Relaxed structures from a DFT study of the etch step (*O)2SiF2 + CHF3(g) → (*O)SiF3 + *OCHF2 (CHF3 breaking the Si-O back bond; once the site has reacted with 1 HF) on α-cristobalite SiO2(101) with 4.9 F per nm²

They can include metastable forms, forms that only their symmetry keeps from distorting, and reference structures, such as a clean host or a free molecule. Many lattices were held, and may come from another functional. Learned potentials proposed many of the starting structures, and made any amorphous part.

A slab (1 C, 12 F, 10 H, 56 O and 32 Si atoms), relaxed in r2SCAN+rVV10 with the first 40 atoms held:
111
Lattice="12.8567 0 0 -2.0524 12.6918 0 0 0 25" pbc="T T F"
H 7.08 2.814 6
H 3.353 5.987 6
H -0.375 9.16 6
H 8.755 12.333 6
H 1.73 0.184 6.474
H 10.859 3.357 6.474
H 7.132 6.53 6.474
H 3.405 9.703 6.474
O 5.86 1.102 7.332
O 2.133 4.275 7.332
O 11.262 7.448 7.332
O 7.535 10.621 7.332
Si 6.589 2.542 7.355
Si 2.862 5.715 7.355
Si -0.866 8.888 7.355
Si 8.264 12.061 7.355
Si 2.254 0.295 7.843
O 9.267 0.518 7.774
Si 11.383 3.467 7.843
O 5.539 3.691 7.774
Si 7.656 6.64 7.843
O 1.812 6.864 7.774
Si 3.929 9.813 7.843
O 10.941 10.037 7.774
O 0 2.816 7.898
O 9.129 5.989 7.898
O 5.402 9.162 7.898
O 1.675 12.335 7.898
Si 5.232 0.017 8.345
O 2.383 1.84 8.29
Si 1.505 3.19 8.345
O 11.512 5.013 8.29
Si 10.634 6.363 8.345
O 7.785 8.186 8.29
Si 6.907 9.536 8.345
O 4.058 11.358 8.29
O 7.806 2.577 8.414
O 4.078 5.75 8.414
O 0.351 8.923 8.414
O 9.481 12.096 8.414
Si 9.103 1.717 8.848
Si 5.378 4.892 8.847
Si 1.65 8.067 8.844
Si 10.78 11.239 8.843
O 10.407 2.674 8.867
O 6.683 5.844 8.867
O 2.955 9.019 8.868
O -0.772 12.193 8.867
O 5.263 0.646 9.833
O 1.529 3.809 9.838
O 10.65 6.991 9.837
O 6.932 10.172 9.83
O 8.896 1.121 10.331
O 5.178 4.302 10.336
O 1.447 7.481 10.333
O 10.587 10.643 10.328
O 5.806 8.256 11.234
Si 4.696 0.399 11.318
O 0.182 2.104 11.304
Si 0.942 3.53 11.315
O 9.324 5.299 11.323
Si 10.09 6.723 11.328
Si 6.361 9.786 11.286
O 2.008 11.609 11.389
O 3.543 1.487 11.646
O 5.136 10.788 11.632
O -0.093 4.701 11.708
Si 9.496 1.284 11.821
Si 5.765 4.373 11.843
Si 2.066 7.614 11.82
O 9.049 7.879 11.753
Si -1.666 10.806 11.819
O 10.949 0.591 11.914
O 7.247 3.732 11.902
O 3.546 6.967 11.862
O -0.181 10.17 11.889
O 9.676 2.847 12.203
O -1.54 12.359 12.242
Si 12.456 0.989 12.316
Si 8.752 4.158 12.305
Si 5.071 7.275 12.277
O 2.206 9.161 12.274
Si 1.325 10.507 12.341
O 5.868 0.626 12.392
O 2.143 3.559 12.397
O 5.884 5.898 12.361
O 11.314 6.755 12.383
O 7.554 9.926 12.372
H 4.634 10.562 12.424
Si 3.432 2.662 12.755
O 4.768 3.554 12.8
Si -0.237 5.9 12.781
O 1.082 6.825 12.82
Si 8.88 9.107 12.79
O 10.204 10.016 12.812
O 8.497 0.559 12.852
Si 7.03 0.495 13.478
F 5.093 7.996 13.685
F 12.51 1.575 13.774
F 8.781 4.711 13.777
F 1.347 11.051 13.818
F 3.239 2.025 14.175
F -0.436 5.306 14.217
F 8.658 8.56 14.247
F 4.799 11.805 14.225
F 6.855 1.643 14.53
F 8.651 11.643 14.633
H 6.936 10.739 15.162
C 7.663 11.465 15.534
F 7.082 12.658 15.741
F 8.21 11.057 16.678

A slab (1 C, 12 F, 10 H, 56 O and 32 Si atoms), relaxed in r2SCAN+rVV10 with the first 40 atoms held:
111
Lattice="12.8567 0 0 -2.0524 12.6918 0 0 0 25" pbc="T T F"
H 7.08 2.814 6
H 3.353 5.987 6
H -0.375 9.16 6
H 8.755 12.333 6
H 1.73 0.184 6.474
H 10.859 3.357 6.474
H 7.132 6.53 6.474
H 3.405 9.703 6.474
O 5.86 1.102 7.332
O 2.133 4.275 7.332
O 11.262 7.448 7.332
O 7.535 10.621 7.332
Si 6.589 2.542 7.355
Si 2.862 5.715 7.355
Si -0.866 8.888 7.355
Si 8.264 12.061 7.355
Si 2.254 0.295 7.843
O 9.267 0.518 7.774
Si 11.383 3.467 7.843
O 5.539 3.691 7.774
Si 7.656 6.64 7.843
O 1.812 6.864 7.774
Si 3.929 9.813 7.843
O 10.941 10.037 7.774
O 0 2.816 7.898
O 9.129 5.989 7.898
O 5.402 9.162 7.898
O 1.675 12.335 7.898
Si 5.232 0.017 8.345
O 2.383 1.84 8.29
Si 1.505 3.19 8.345
O 11.512 5.013 8.29
Si 10.634 6.363 8.345
O 7.785 8.186 8.29
Si 6.907 9.536 8.345
O 4.058 11.358 8.29
O 7.806 2.577 8.414
O 4.078 5.75 8.414
O 0.351 8.923 8.414
O 9.481 12.096 8.414
Si 5.378 4.892 8.848
Si 1.651 8.064 8.842
Si 10.778 11.238 8.842
Si 9.099 1.713 8.85
O 10.405 2.671 8.87
O 6.685 5.843 8.868
O 2.952 9.022 8.867
O -0.776 12.196 8.868
O 1.523 3.909 9.786
O 10.669 6.992 9.835
O 6.942 10.176 9.824
O 5.262 0.622 9.859
O 8.895 1.107 10.34
O 5.189 4.294 10.337
O 1.455 7.456 10.323
O 10.578 10.632 10.322
O 5.84 8.268 11.226
Si 4.577 0.405 11.304
Si 1.067 3.668 11.305
Si 10.149 6.735 11.341
Si 6.372 9.807 11.288
O 1.79 11.658 11.293
O 0.514 2.158 11.386
O 9.438 5.286 11.376
O 11.201 0.719 11.591
O 3.508 1.596 11.582
O 5.171 10.816 11.636
Si 9.683 1.255 11.735
O 7.328 3.761 11.825
Si 5.839 4.376 11.819
O -0.055 4.731 11.753
O 3.584 6.986 11.834
Si 2.107 7.63 11.794
O 9.1 7.888 11.752
Si -1.66 10.78 11.806
O -0.224 10.044 11.893
Si 12.65 1.007 12.228
O 9.73 2.8 12.197
O 2.232 9.195 12.179
O -1.413 12.333 12.189
O 2.351 3.864 12.262
Si 8.822 4.123 12.305
O 5.918 5.9 12.336
Si 5.106 7.284 12.265
Si 1.279 10.483 12.271
O 11.382 6.821 12.381
O 7.572 9.922 12.372
O 5.638 0.499 12.53
H 4.97 10.931 12.575
Si 3.475 2.792 12.679
O 4.912 3.501 12.81
Si -0.185 5.956 12.805
O 1.142 6.864 12.834
Si 8.889 9.103 12.794
O 10.162 10.097 12.834
O 8.974 0.305 12.864
F 12.51 1.472 13.724
F 5.127 7.963 13.689
F 1.33 11.034 13.747
F 8.815 4.625 13.794
H 8.58 12.187 13.798
C 7.606 12.643 14.004
Si 5.921 0.236 14.085
F 3.073 2.211 14.078
F -0.403 5.381 14.247
F 8.702 8.534 14.244
F 4.329 11.423 14.219
F 7.013 1.223 14.601
F 6.857 11.763 14.69
F 9.841 1.038 14.79
F 4.677 0.403 15.008

A slab (1 C, 12 F, 10 H, 56 O and 32 Si atoms), relaxed in r2SCAN+rVV10 with the first 40 atoms held:
111
Lattice="12.8567 0 0 -2.0524 12.6918 0 0 0 25" pbc="T T F"
H 7.08 2.814 6
H 3.353 5.987 6
H -0.375 9.16 6
H 8.755 12.333 6
H 1.73 0.184 6.474
H 10.859 3.357 6.474
H 7.132 6.53 6.474
H 3.405 9.703 6.474
O 5.86 1.102 7.332
O 2.133 4.275 7.332
O 11.262 7.448 7.332
O 7.535 10.621 7.332
Si 6.589 2.542 7.355
Si 2.862 5.715 7.355
Si -0.866 8.888 7.355
Si 8.264 12.061 7.355
Si 2.254 0.295 7.843
O 9.267 0.518 7.774
Si 11.383 3.467 7.843
O 5.539 3.691 7.774
Si 7.656 6.64 7.843
O 1.812 6.864 7.774
Si 3.929 9.813 7.843
O 10.941 10.037 7.774
O 0 2.816 7.898
O 9.129 5.989 7.898
O 5.402 9.162 7.898
O 1.675 12.335 7.898
Si 5.232 0.017 8.345
O 2.383 1.84 8.29
Si 1.505 3.19 8.345
O 11.512 5.013 8.29
Si 10.634 6.363 8.345
O 7.785 8.186 8.29
Si 6.907 9.536 8.345
O 4.058 11.358 8.29
O 7.806 2.577 8.414
O 4.078 5.75 8.414
O 0.351 8.923 8.414
O 9.481 12.096 8.414
Si 9.102 1.717 8.849
Si 5.378 4.893 8.845
Si 1.65 8.066 8.846
Si 10.781 11.239 8.845
O 10.407 2.669 8.87
O 6.681 5.848 8.866
O 2.954 9.022 8.864
O -0.772 12.194 8.865
O 5.289 0.627 9.844
O 1.517 3.822 9.832
O 10.64 7.012 9.828
O 6.991 10.148 9.828
O 8.868 1.108 10.334
O 5.176 4.301 10.33
O 1.451 7.481 10.334
O 10.589 10.654 10.333
H 5.382 11.9 10.891
Si 4.666 0.487 11.33
O 0.114 2.196 11.326
Si 0.902 3.607 11.309
O 9.224 5.407 11.314
Si 10.031 6.809 11.31
Si 6.324 9.959 11.288
O 5.568 8.533 11.373
O 1.903 11.739 11.435
O 5.228 11.14 11.466
O 3.58 1.66 11.583
O -0.112 4.813 11.657
O 9.016 8.007 11.685
Si 9.46 1.36 11.83
Si 5.735 4.494 11.836
Si 2.017 7.679 11.837
Si -1.694 10.867 11.832
O 10.905 0.662 11.947
O 7.197 3.818 11.969
O 3.479 7.006 11.964
O -0.217 10.23 11.953
O 9.643 2.94 12.117
O 5.891 6.056 12.214
O 2.174 9.24 12.215
O -1.573 12.434 12.202
Si 12.421 1.057 12.326
Si 8.716 4.244 12.303
Si 4.996 7.387 12.346
O 5.836 0.705 12.409
O 2.088 3.638 12.405
O 11.232 6.814 12.389
O 7.501 10.035 12.394
Si 1.299 10.579 12.372
Si 3.416 2.79 12.735
O 4.701 3.756 12.823
Si -0.299 5.979 12.763
O 0.987 6.945 12.833
Si 8.83 9.197 12.77
O 10.148 10.114 12.826
O 8.447 0.69 12.877
Si 6.982 0.57 13.518
F 12.496 1.61 13.795
F 8.828 4.761 13.783
F 5.076 7.912 13.827
F 1.353 11.069 13.865
F 3.252 2.088 14.128
F -0.491 5.333 14.178
F 8.613 8.582 14.199
F 4.795 11.898 14.283
F 6.786 1.732 14.553
F 8.605 11.674 14.689
H 6.865 10.848 15.261
C 7.621 11.556 15.605
F 9.137 0.083 15.782
F 8.167 11.165 16.755

A slab (1 C, 12 F, 10 H, 56 O and 32 Si atoms), relaxed in r2SCAN+rVV10 with the first 40 atoms held:
111
Lattice="12.8567 0 0 -2.0524 12.6918 0 0 0 25" pbc="T T F"
H 7.08 2.814 6
H 3.353 5.987 6
H -0.375 9.16 6
H 8.755 12.333 6
H 1.73 0.184 6.474
H 10.859 3.357 6.474
H 7.132 6.53 6.474
H 3.405 9.703 6.474
O 5.86 1.102 7.332
O 2.133 4.275 7.332
O 11.262 7.448 7.332
O 7.535 10.621 7.332
Si 6.589 2.542 7.355
Si 2.862 5.715 7.355
Si -0.866 8.888 7.355
Si 8.264 12.061 7.355
Si 2.254 0.295 7.843
O 9.267 0.518 7.774
Si 11.383 3.467 7.843
O 5.539 3.691 7.774
Si 7.656 6.64 7.843
O 1.812 6.864 7.774
Si 3.929 9.813 7.843
O 10.941 10.037 7.774
O 0 2.816 7.898
O 9.129 5.989 7.898
O 5.402 9.162 7.898
O 1.675 12.335 7.898
Si 5.232 0.017 8.345
O 2.383 1.84 8.29
Si 1.505 3.19 8.345
O 11.512 5.013 8.29
Si 10.634 6.363 8.345
O 7.785 8.186 8.29
Si 6.907 9.536 8.345
O 4.058 11.358 8.29
O 7.806 2.577 8.414
O 4.078 5.75 8.414
O 0.351 8.923 8.414
O 9.481 12.096 8.414
Si 9.103 1.717 8.846
Si 5.378 4.892 8.847
Si 1.65 8.067 8.844
Si 10.78 11.238 8.845
O 10.407 2.674 8.866
O 6.683 5.843 8.867
O 2.956 9.018 8.868
O -0.772 12.193 8.867
O 5.266 0.641 9.838
O 1.531 3.823 9.831
O 10.667 6.99 9.835
O 6.921 10.175 9.83
O 8.899 1.12 10.329
O 5.177 4.301 10.337
O 1.442 7.481 10.332
O 10.585 10.645 10.331
O 5.823 8.251 11.233
Si 4.694 0.388 11.322
O 0.181 2.122 11.29
Si 0.942 3.547 11.306
O 9.309 5.332 11.328
Si 10.1 6.743 11.325
Si 6.365 9.786 11.293
O 1.985 11.609 11.379
O 3.549 1.487 11.653
O -0.094 4.714 11.705
O 9.081 7.924 11.721
O 5.137 10.775 11.663
Si 9.502 1.306 11.814
Si 5.767 4.378 11.841
O 3.547 6.974 11.844
Si 2.066 7.618 11.817
Si -1.672 10.821 11.824
O 10.951 0.606 11.922
O 7.251 3.739 11.901
O -0.196 10.168 11.903
O 9.692 2.874 12.171
O -1.53 12.38 12.222
Si 12.464 1.006 12.303
Si 8.755 4.174 12.298
Si 5.07 7.281 12.273
O 2.194 9.162 12.272
Si 1.315 10.508 12.343
O 5.861 0.599 12.408
O 2.15 3.573 12.38
O 5.879 5.899 12.364
O 11.317 6.764 12.388
O 7.557 9.931 12.377
H 4.755 10.619 12.536
Si 3.432 2.672 12.745
O 4.776 3.552 12.802
Si -0.234 5.908 12.783
O 1.088 6.825 12.821
Si 8.885 9.119 12.791
O 10.181 10.074 12.837
O 8.501 0.608 12.857
Si 7.036 0.501 13.484
F 5.077 7.995 13.681
F 12.526 1.59 13.763
F 8.788 4.704 13.778
F 1.34 11.061 13.815
F 3.22 2.064 14.178
F -0.435 5.307 14.217
F 8.69 8.52 14.227
F 4.877 11.817 14.244
F 6.856 1.665 14.525
F 4.718 0.153 15.702
H 4.853 2.108 16.132
C 4.684 1.144 16.612
F 3.491 1.111 17.215
F 5.63 0.897 17.527

A slab (1 C, 12 F, 10 H, 56 O and 32 Si atoms), relaxed in r2SCAN+rVV10 with the first 40 atoms held:
111
Lattice="12.8567 0 0 -2.0524 12.6918 0 0 0 25" pbc="T T F"
H 7.08 2.814 6
H 3.353 5.987 6
H -0.375 9.16 6
H 8.755 12.333 6
H 1.73 0.184 6.474
H 10.859 3.357 6.474
H 7.132 6.53 6.474
H 3.405 9.703 6.474
O 5.86 1.102 7.332
O 2.133 4.275 7.332
O 11.262 7.448 7.332
O 7.535 10.621 7.332
Si 6.589 2.542 7.355
Si 2.862 5.715 7.355
Si -0.866 8.888 7.355
Si 8.264 12.061 7.355
Si 2.254 0.295 7.843
O 9.267 0.518 7.774
Si 11.383 3.467 7.843
O 5.539 3.691 7.774
Si 7.656 6.64 7.843
O 1.812 6.864 7.774
Si 3.929 9.813 7.843
O 10.941 10.037 7.774
O 0 2.816 7.898
O 9.129 5.989 7.898
O 5.402 9.162 7.898
O 1.675 12.335 7.898
Si 5.232 0.017 8.345
O 2.383 1.84 8.29
Si 1.505 3.19 8.345
O 11.512 5.013 8.29
Si 10.634 6.363 8.345
O 7.785 8.186 8.29
Si 6.907 9.536 8.345
O 4.058 11.358 8.29
O 7.806 2.577 8.414
O 4.078 5.75 8.414
O 0.351 8.923 8.414
O 9.481 12.096 8.414
Si 9.103 1.717 8.849
Si 5.378 4.892 8.847
Si 1.651 8.067 8.844
Si 10.78 11.239 8.844
O 10.407 2.673 8.866
O 6.683 5.845 8.867
O 2.955 9.019 8.868
O -0.772 12.193 8.867
O 5.264 0.647 9.832
O 1.529 3.809 9.837
O 10.651 6.992 9.836
O 6.933 10.175 9.828
O 8.897 1.122 10.333
O 5.178 4.302 10.336
O 1.447 7.481 10.332
O 10.588 10.644 10.328
O 5.813 8.257 11.23
Si 4.697 0.401 11.317
O 0.182 2.106 11.306
Si 0.943 3.531 11.315
O 9.325 5.303 11.323
Si 10.093 6.726 11.328
Si 6.365 9.787 11.285
O 2.009 11.612 11.39
O 3.545 1.491 11.645
O 5.139 10.787 11.634
O -0.093 4.703 11.706
Si 9.497 1.287 11.823
Si 5.766 4.375 11.842
Si 2.068 7.614 11.819
O 9.054 7.883 11.753
Si -1.665 10.809 11.82
O 10.948 0.593 11.918
O 7.248 3.734 11.901
O 3.55 6.971 11.855
O -0.179 10.173 11.888
O 9.678 2.852 12.201
O -1.539 12.362 12.241
Si 12.457 0.991 12.317
Si 8.753 4.162 12.304
Si 5.074 7.278 12.273
O 2.206 9.161 12.273
Si 1.327 10.509 12.341
O 5.871 0.631 12.39
O 2.145 3.562 12.394
O 5.886 5.9 12.36
O 11.319 6.759 12.38
O 7.557 9.927 12.372
H 4.668 10.585 12.451
Si 3.433 2.665 12.754
O 4.77 3.556 12.801
Si -0.234 5.901 12.78
O 1.087 6.822 12.819
Si 8.883 9.11 12.791
O 10.206 10.021 12.815
O 8.498 0.567 12.858
Si 7.029 0.495 13.479
F 5.095 8 13.68
F 12.511 1.574 13.777
F 8.78 4.714 13.776
F 1.35 11.052 13.818
F 3.239 2.027 14.173
F -0.436 5.307 14.216
F 8.661 8.558 14.247
F 4.798 11.798 14.214
F 6.849 1.633 14.541
F 8.606 11.602 14.672
H 6.93 10.659 15.255
C 7.646 11.408 15.6
F 7.039 12.588 15.809
F 8.233 11.028 16.734

A slab (1 C, 12 F, 10 H, 56 O and 32 Si atoms), relaxed in r2SCAN+rVV10 with the first 40 atoms held:
111
Lattice="12.8567 0 0 -2.0524 12.6918 0 0 0 25" pbc="T T F"
H 7.08 2.814 6
H 3.353 5.987 6
H -0.375 9.16 6
H 8.755 12.333 6
H 1.73 0.184 6.474
H 10.859 3.357 6.474
H 7.132 6.53 6.474
H 3.405 9.703 6.474
O 5.86 1.102 7.332
O 2.133 4.275 7.332
O 11.262 7.448 7.332
O 7.535 10.621 7.332
Si 6.589 2.542 7.355
Si 2.862 5.715 7.355
Si -0.866 8.888 7.355
Si 8.264 12.061 7.355
Si 2.254 0.295 7.843
O 9.267 0.518 7.774
Si 11.383 3.467 7.843
O 5.539 3.691 7.774
Si 7.656 6.64 7.843
O 1.812 6.864 7.774
Si 3.929 9.813 7.843
O 10.941 10.037 7.774
O 0 2.816 7.898
O 9.129 5.989 7.898
O 5.402 9.162 7.898
O 1.675 12.335 7.898
Si 5.232 0.017 8.345
O 2.383 1.84 8.29
Si 1.505 3.19 8.345
O 11.512 5.013 8.29
Si 10.634 6.363 8.345
O 7.785 8.186 8.29
Si 6.907 9.536 8.345
O 4.058 11.358 8.29
O 7.806 2.577 8.414
O 4.078 5.75 8.414
O 0.351 8.923 8.414
O 9.481 12.096 8.414
Si 9.1 1.714 8.847
Si 1.65 8.064 8.844
Si 10.778 11.239 8.843
O 10.405 2.671 8.871
Si 5.377 4.891 8.851
O 6.682 5.845 8.867
O 2.951 9.025 8.866
O -0.774 12.196 8.868
O 5.236 0.634 9.848
O 1.527 3.888 9.795
O 10.671 7.006 9.828
O 6.976 10.174 9.823
O 8.894 1.103 10.339
O 5.195 4.29 10.341
O 1.468 7.451 10.325
O 10.583 10.647 10.328
Si 1.117 3.637 11.328
O 9.482 5.259 11.342
Si 10.164 6.722 11.334
O 5.773 8.397 11.321
Si 6.422 9.876 11.314
Si 4.712 0.446 11.36
O 0.61 2.113 11.438
O 11.238 0.757 11.496
O 1.985 11.691 11.525
Si 9.724 1.265 11.714
O 5.242 10.897 11.713
H 5.406 11.847 11.693
O 3.651 1.595 11.763
O 7.351 3.781 11.797
Si 5.872 4.424 11.81
O -0.023 4.682 11.783
O 3.603 6.958 11.827
Si 2.128 7.61 11.795
O 9.084 7.836 11.773
O -0.124 10.114 11.78
Si -1.603 10.759 11.795
Si 12.652 0.99 12.234
O 9.741 2.797 12.21
O 2.276 9.166 12.194
O 6.056 0.61 12.301
O 2.413 3.864 12.257
Si 8.842 4.128 12.288
O 5.994 5.969 12.253
Si 5.105 7.308 12.294
O 7.674 9.972 12.342
Si 1.344 10.466 12.344
O -1.438 12.304 12.253
O 11.409 6.797 12.358
O 9.059 0.313 12.85
Si 3.55 2.853 12.784
Si -0.166 5.931 12.805
O 1.161 6.84 12.829
Si 8.948 9.087 12.79
O 10.306 9.949 12.808
O 4.96 3.617 12.867
C 6.086 0.33 13.642
F 12.397 1.494 13.705
F 8.833 4.649 13.771
F 5.093 7.874 13.763
F 1.242 10.844 13.866
H 4.435 12.029 13.855
F 4.838 0.424 14.169
F 3.117 2.384 14.214
F 8.7 8.558 14.245
F 6.841 1.269 14.258
F -0.399 5.385 14.256
F 8.827 11.848 14.321
Si 7.425 12.553 14.339
F 6.373 11.531 14.884
F 9.567 1.091 15.296

A slab (1 C, 12 F, 10 H, 56 O and 32 Si atoms), relaxed in r2SCAN+rVV10 with the first 40 atoms held:
111
Lattice="12.8567 0 0 -2.0524 12.6918 0 0 0 25" pbc="T T F"
H 7.08 2.814 6
H 3.353 5.987 6
H -0.375 9.16 6
H 8.755 12.333 6
H 1.73 0.184 6.474
H 10.859 3.357 6.474
H 7.132 6.53 6.474
H 3.405 9.703 6.474
O 5.86 1.102 7.332
O 2.133 4.275 7.332
O 11.262 7.448 7.332
O 7.535 10.621 7.332
Si 6.589 2.542 7.355
Si 2.862 5.715 7.355
Si -0.866 8.888 7.355
Si 8.264 12.061 7.355
Si 2.254 0.295 7.843
O 9.267 0.518 7.774
Si 11.383 3.467 7.843
O 5.539 3.691 7.774
Si 7.656 6.64 7.843
O 1.812 6.864 7.774
Si 3.929 9.813 7.843
O 10.941 10.037 7.774
O 0 2.816 7.898
O 9.129 5.989 7.898
O 5.402 9.162 7.898
O 1.675 12.335 7.898
Si 5.232 0.017 8.345
O 2.383 1.84 8.29
Si 1.505 3.19 8.345
O 11.512 5.013 8.29
Si 10.634 6.363 8.345
O 7.785 8.186 8.29
Si 6.907 9.536 8.345
O 4.058 11.358 8.29
O 7.806 2.577 8.414
O 4.078 5.75 8.414
O 0.351 8.923 8.414
O 9.481 12.096 8.414
Si 5.377 4.893 8.845
Si 1.651 8.065 8.844
Si 10.779 11.239 8.845
Si 9.097 1.711 8.855
O 10.406 2.667 8.872
O 6.684 5.842 8.868
O 2.952 9.023 8.867
O -0.773 12.196 8.867
O 5.261 0.658 9.84
O 1.543 3.883 9.801
O 10.657 6.979 9.84
O 6.962 10.176 9.82
O 8.869 1.106 10.345
O 5.168 4.295 10.331
O 1.457 7.468 10.329
O 10.597 10.646 10.332
Si 4.698 0.409 11.323
O 0.497 2.073 11.314
Si 1.048 3.586 11.301
Si 10.144 6.675 11.341
O 5.788 8.343 11.264
Si 6.399 9.844 11.301
O 9.48 5.2 11.355
O 1.98 11.639 11.375
O 11.15 0.71 11.591
O 5.191 10.819 11.707
Si 9.629 1.214 11.765
O 3.602 1.523 11.75
O 7.303 3.771 11.8
Si 5.828 4.415 11.805
O -0.073 4.651 11.752
O 3.584 6.964 11.833
Si 2.104 7.603 11.807
O 9.059 7.785 11.781
Si -1.626 10.761 11.816
O -0.14 10.132 11.852
H 5.364 11.701 12.058
Si 12.598 0.989 12.23
O 9.645 2.736 12.299
O 2.295 3.748 12.314
Si 8.792 4.1 12.312
O 5.949 5.946 12.285
Si 5.094 7.309 12.28
O 2.233 9.15 12.252
O 7.665 9.943 12.314
Si 1.358 10.491 12.319
O -1.485 12.307 12.276
O 5.97 0.573 12.352
O 11.385 6.763 12.371
Si 3.499 2.789 12.759
O 4.883 3.592 12.822
Si -0.189 5.889 12.794
O 1.142 6.791 12.814
Si 8.925 9.051 12.779
O 10.277 9.923 12.8
O 8.933 0.227 12.861
C 5.898 0.662 13.717
F 12.474 1.601 13.676
F 5.103 7.92 13.73
F 8.764 4.666 13.778
F 1.365 11.051 13.794
H 4.894 0.813 14.121
F 6.703 1.669 14.121
F 3.192 2.242 14.204
F -0.403 5.323 14.241
F 8.675 8.537 14.24
F 8.887 12.027 14.254
F 4.347 12.213 14.253
Si 7.349 12.353 14.305
F 6.606 11.041 14.697
F 9.174 0.744 15.407

A slab (1 C, 12 F, 10 H, 56 O and 32 Si atoms), relaxed in r2SCAN+rVV10 with the first 40 atoms held:
111
Lattice="12.8567 0 0 -2.0524 12.6918 0 0 0 25" pbc="T T F"
H 7.08 2.814 6
H 3.353 5.987 6
H -0.375 9.16 6
H 8.755 12.333 6
H 1.73 0.184 6.474
H 10.859 3.357 6.474
H 7.132 6.53 6.474
H 3.405 9.703 6.474
O 5.86 1.102 7.332
O 2.133 4.275 7.332
O 11.262 7.448 7.332
O 7.535 10.621 7.332
Si 6.589 2.542 7.355
Si 2.862 5.715 7.355
Si -0.866 8.888 7.355
Si 8.264 12.061 7.355
Si 2.254 0.295 7.843
O 9.267 0.518 7.774
Si 11.383 3.467 7.843
O 5.539 3.691 7.774
Si 7.656 6.64 7.843
O 1.812 6.864 7.774
Si 3.929 9.813 7.843
O 10.941 10.037 7.774
O 0 2.816 7.898
O 9.129 5.989 7.898
O 5.402 9.162 7.898
O 1.675 12.335 7.898
Si 5.232 0.017 8.345
O 2.383 1.84 8.29
Si 1.505 3.19 8.345
O 11.512 5.013 8.29
Si 10.634 6.363 8.345
O 7.785 8.186 8.29
Si 6.907 9.536 8.345
O 4.058 11.358 8.29
O 7.806 2.577 8.414
O 4.078 5.75 8.414
O 0.351 8.923 8.414
O 9.481 12.096 8.414
Si 1.651 8.064 8.843
Si 10.779 11.24 8.841
Si 9.098 1.711 8.853
O 10.403 2.671 8.868
Si 5.377 4.889 8.852
O 6.681 5.845 8.866
O 2.952 9.029 8.874
O -0.772 12.196 8.868
O 5.22 0.648 9.836
O 1.54 3.886 9.798
O 10.668 6.999 9.832
O 6.946 10.171 9.828
O 8.891 1.098 10.337
O 5.193 4.287 10.341
O 1.475 7.458 10.328
O 10.598 10.64 10.324
Si 1.123 3.622 11.328
Si 10.175 6.706 11.342
O 5.862 8.281 11.263
Si 6.433 9.801 11.317
Si 4.755 0.46 11.364
O 0.585 2.109 11.414
O 9.502 5.241 11.359
O 11.231 0.726 11.477
H 4.349 10.476 11.646
O 2.14 11.651 11.564
Si 9.713 1.23 11.718
O 3.613 1.528 11.773
O 7.364 3.753 11.772
Si 5.877 4.369 11.812
O 0.002 4.685 11.788
O 3.626 6.953 11.806
Si 2.15 7.602 11.791
O 9.096 7.818 11.79
O -0.08 10.154 11.753
Si -1.58 10.764 11.785
O 5.247 10.788 11.806
Si 12.637 0.982 12.216
O 9.75 2.769 12.208
O 2.318 9.165 12.191
O -1.431 12.307 12.248
O 6.097 0.733 12.255
O 2.413 3.816 12.274
Si 8.85 4.096 12.285
O 5.984 5.898 12.312
Si 5.14 7.258 12.276
O 7.687 9.954 12.33
O 11.432 6.797 12.353
Si 1.38 10.47 12.353
Si 3.545 2.791 12.791
O 4.965 3.538 12.848
Si -0.146 5.933 12.808
O 1.182 6.846 12.833
Si 8.971 9.084 12.789
O 10.34 9.933 12.791
O 9.094 0.293 12.881
C 6.218 0.409 13.57
F 12.383 1.492 13.685
F 5.121 7.904 13.712
H 4.656 12.142 13.725
F 8.816 4.612 13.77
F 1.249 10.832 13.874
F 4.984 0.371 14.159
F 6.911 1.39 14.197
F 3.134 2.325 14.228
F -0.377 5.395 14.262
F 8.727 8.579 14.253
F 8.868 11.807 14.322
Si 7.474 12.533 14.359
F 6.423 11.523 14.929
F 9.644 1.065 15.321
